Relaxed point defects in Ta2HgC (P63/mmc)

Each is one defect in a periodic cell, named by the atoms that it adds and removes. Nearby atoms may have rearranged, and its site needn't be the most stable one. Unless it was free, the lattice is the bulk crystal's, which may come from another functional.

One interstitial H atom (C14HHg14Ta28), relaxed in r2SCAN+rVV10 with the lattice free:
57
Lattice="6.2968 5.4532 0 1.5742 -8.1798 0 0 0 -14.2727" pbc="T T T"
Ta 1.562 -6.358 -13.131
Ta 3.146 -3.643 -13.115
Ta 6.303 -3.637 -13.115
Ta 1.575 -0.925 -13.131
Ta 4.72 -0.906 -13.115
Ta 3.161 1.823 -13.131
Ta 6.297 1.816 -13.116
H 1.575 0.907 -12.407
Hg 1.572 -4.556 -10.722
Hg 4.727 -4.55 -10.723
Hg 3.143 -1.821 -10.723
Hg 6.299 -1.814 -10.723
Hg 4.716 0.914 -10.722
Hg 6.307 3.636 -10.722
Hg 1.575 0.907 -10.473
Ta 1.552 -6.352 -8.299
Ta 3.147 -3.638 -8.325
Ta 6.298 -3.639 -8.325
Ta 1.575 -0.937 -8.299
Ta 4.724 -0.909 -8.325
Ta 3.171 1.829 -8.299
Ta 6.297 1.816 -8.327
C 3.149 -5.456 -7.139
C 1.575 -2.741 -7.125
C 4.723 -2.729 -7.145
C 0.001 -0.002 -7.139
C 3.148 -0.002 -7.139
C 6.287 0.004 -7.125
C 4.733 2.731 -7.125
Ta 1.578 -4.548 -5.954
Ta 4.721 -4.541 -5.955
Ta 3.155 -1.821 -5.955
Ta 6.293 -1.824 -5.955
Ta 1.575 0.907 -5.953
Ta 4.72 0.905 -5.954
Ta 6.297 3.637 -5.954
Hg 1.572 -6.371 -3.585
Hg 3.148 -3.637 -3.579
Hg 6.297 -3.638 -3.579
Hg 1.582 -0.91 -3.585
Hg 4.723 -0.91 -3.579
Hg 3.144 1.822 -3.585
Hg 6.297 1.816 -3.583
Ta 1.573 -4.551 -1.208
Ta 4.726 -4.54 -1.205
Ta 3.152 -1.825 -1.205
Ta 6.291 -1.82 -1.205
Ta 1.575 0.907 -1.23
Ta 4.72 0.911 -1.208
Ta 6.302 3.634 -1.208
C 3.149 -5.458 -0.042
C 1.575 -2.742 -0.037
C 4.723 -2.729 -0.015
C 0.003 0 -0.042
C 3.146 -0.001 -0.042
C 6.285 0.004 -0.037
C 4.735 2.732 -0.037
